Relaxed surfaces of Pd7BiAs2 (I4/mmm)

Miller indices refer to the conventional cell with roughly a = 4.1 Å, c = 20.3 Å. A slab's termination, or an adsorbate's site, needn't be the most stable one. Unless it was free, the lattice is the bulk crystal's, which may come from another functional.

A (001) slab (4 As, 2 Bi and 14 Pd atoms), relaxed in RPBE with the first 8 atoms held:
20
Lattice="5.9224 0 0 0 5.9224 0 0 0 23.1374" pbc="T T F"
Pd 1.481 1.481 10.179
Pd 4.442 1.481 10.179
Pd 1.481 4.442 10.179
Pd 4.442 4.442 10.179
Pd 0 0 12.348
Bi 2.961 0 12.348
Bi 0 2.961 12.348
Pd 2.961 2.961 12.348
Pd 3.966 1.005 7.435
Pd 1.005 1.956 7.435
Pd 4.918 3.966 7.435
Pd 1.956 4.918 7.435
As 0 0 8.595
As 2.961 2.961 8.595
Pd 1.479 1.483 14.503
Pd 4.44 1.479 14.503
Pd 1.483 4.444 14.503
Pd 4.444 4.44 14.503
As 0 0 15.824
As 2.961 2.961 15.824

A (001) slab (4 As, 2 Bi and 14 Pd atoms), relaxed in RPBE with the first 10 atoms held:
20
Lattice="5.9224 0 0 0 5.9224 0 0 0 23.1374" pbc="T T F"
As 0 0 6.063
As 2.961 2.961 6.063
Pd 1.479 1.483 7.385
Pd 4.44 1.479 7.385
Pd 1.483 4.444 7.385
Pd 4.444 4.44 7.385
Pd 0 0 9.54
Bi 2.961 0 9.54
Bi 0 2.961 9.54
Pd 2.961 2.961 9.54
Pd 1.636 1.325 11.685
Pd 4.598 1.636 11.685
Pd 1.325 4.286 11.685
Pd 4.286 4.598 11.685
As 0 0 13.24
As 2.961 2.961 13.24
Pd 3.953 0.992 14.366
Pd 0.992 1.969 14.366
Pd 4.931 3.953 14.366
Pd 1.969 4.931 14.366

A (001) slab with O added as an adsorbate (4 As, 2 Bi, 1 O and 14 Pd atoms), relaxed in RPBE with the first 14 atoms held:
21
Lattice="5.9224 0 0 0 5.9224 0 0 0 23.1374" pbc="T T F"
Pd 3.966 1.005 6.185
Pd 1.005 1.956 6.185
Pd 4.918 3.966 6.185
Pd 1.956 4.918 6.185
As 0 0 7.345
As 2.961 2.961 7.345
Pd 1.481 1.481 8.929
Pd 4.442 1.481 8.929
Pd 1.481 4.442 8.929
Pd 4.442 4.442 8.929
Pd 0 0 11.098
Bi 2.961 0 11.098
Bi 0 2.961 11.098
Pd 2.961 2.961 11.098
Pd 1.488 1.478 13.26
Pd 4.438 1.487 13.259
Pd 1.481 4.428 13.258
Pd 4.429 4.436 13.257
As 2.959 2.957 14.605
As 5.918 5.916 14.593
O 5.914 5.91 16.244

A (001) slab with O added as an adsorbate (4 As, 2 Bi, 1 O and 14 Pd atoms), relaxed in RPBE with the first 10 atoms held:
21
Lattice="5.9224 0 0 0 5.9224 0 0 0 23.1374" pbc="T T F"
As 0 0 6.063
As 2.961 2.961 6.063
Pd 1.479 1.483 7.385
Pd 4.44 1.479 7.385
Pd 1.483 4.444 7.385
Pd 4.444 4.44 7.385
Pd 0 0 9.54
Bi 2.961 0 9.54
Bi 0 2.961 9.54
Pd 2.961 2.961 9.54
Pd 4.589 1.628 11.615
Pd 1.345 4.306 11.7
Pd 1.63 1.312 11.755
Pd 4.274 4.591 11.755
As 2.923 2.922 13.197
As 5.883 5.884 13.197
Pd 3.715 0.754 14.163
Pd 0.865 1.843 14.469
Pd 4.804 3.826 14.469
Pd 1.782 4.743 14.559
O 0.547 3.508 15.699

A (001) slab with OH added as an adsorbate (4 As, 2 Bi, 1 H, 1 O and 14 Pd atoms), relaxed in RPBE with the first 10 atoms held:
22
Lattice="5.9224 0 0 0 5.9224 0 0 0 23.1374" pbc="T T F"
As 0 0 6.063
As 2.961 2.961 6.063
Pd 1.479 1.483 7.385
Pd 4.44 1.479 7.385
Pd 1.483 4.444 7.385
Pd 4.444 4.44 7.385
Pd 0 0 9.54
Bi 2.961 0 9.54
Bi 0 2.961 9.54
Pd 2.961 2.961 9.54
Pd 1.304 4.266 11.634
Pd 4.629 1.668 11.687
Pd 1.7 1.332 11.78
Pd 4.294 4.661 11.78
As 0.053 0.041 13.228
As 3.002 3.016 13.228
Pd 2.269 5.231 14.078
Pd 4.173 1.213 14.461
Pd 1.065 2.016 14.465
Pd 4.974 4.029 14.468
O 0.4 3.361 16.085
H 5.824 2.863 16.754

A (001) slab with OH added as an adsorbate (4 As, 2 Bi, 1 H, 1 O and 14 Pd atoms), relaxed in RPBE with the first 14 atoms held:
22
Lattice="5.9224 0 0 0 5.9224 0 0 0 23.1374" pbc="T T F"
Pd 3.966 1.005 6.185
Pd 1.005 1.956 6.185
Pd 4.918 3.966 6.185
Pd 1.956 4.918 6.185
As 0 0 7.345
As 2.961 2.961 7.345
Pd 1.481 1.481 8.929
Pd 4.442 1.481 8.929
Pd 1.481 4.442 8.929
Pd 4.442 4.442 8.929
Pd 0 0 11.098
Bi 2.961 0 11.098
Bi 0 2.961 11.098
Pd 2.961 2.961 11.098
Pd 1.496 1.506 13.275
Pd 4.415 1.5 13.252
Pd 1.505 4.423 13.253
Pd 4.426 4.419 13.274
As 0.002 0.005 14.498
As 2.96 2.961 14.644
O 0.046 0.059 16.338
H 5.323 5.331 16.673

A (001) slab (4 As, 2 Bi and 14 Pd atoms), relaxed in RPBE with the first 10 atoms held:
20
Lattice="5.9224 0 0 0 5.9224 0 0 0 23.1374" pbc="T T F"
As 0 0 6.063
As 2.961 2.961 6.063
Pd 1.479 1.483 7.385
Pd 4.44 1.479 7.385
Pd 1.483 4.444 7.385
Pd 4.444 4.44 7.385
Pd 0 0 9.54
Bi 2.961 0 9.54
Bi 0 2.961 9.54
Pd 2.961 2.961 9.54
Pd 1.697 1.265 11.713
Pd 4.658 1.695 11.71
Pd 1.266 4.226 11.71
Pd 4.229 4.655 11.708
As 5.917 0.005 13.246
As 2.956 2.967 13.246
Pd 3.941 0.992 14.362
Pd 0.981 1.981 14.362
Pd 4.931 3.953 14.362
Pd 1.969 4.942 14.362
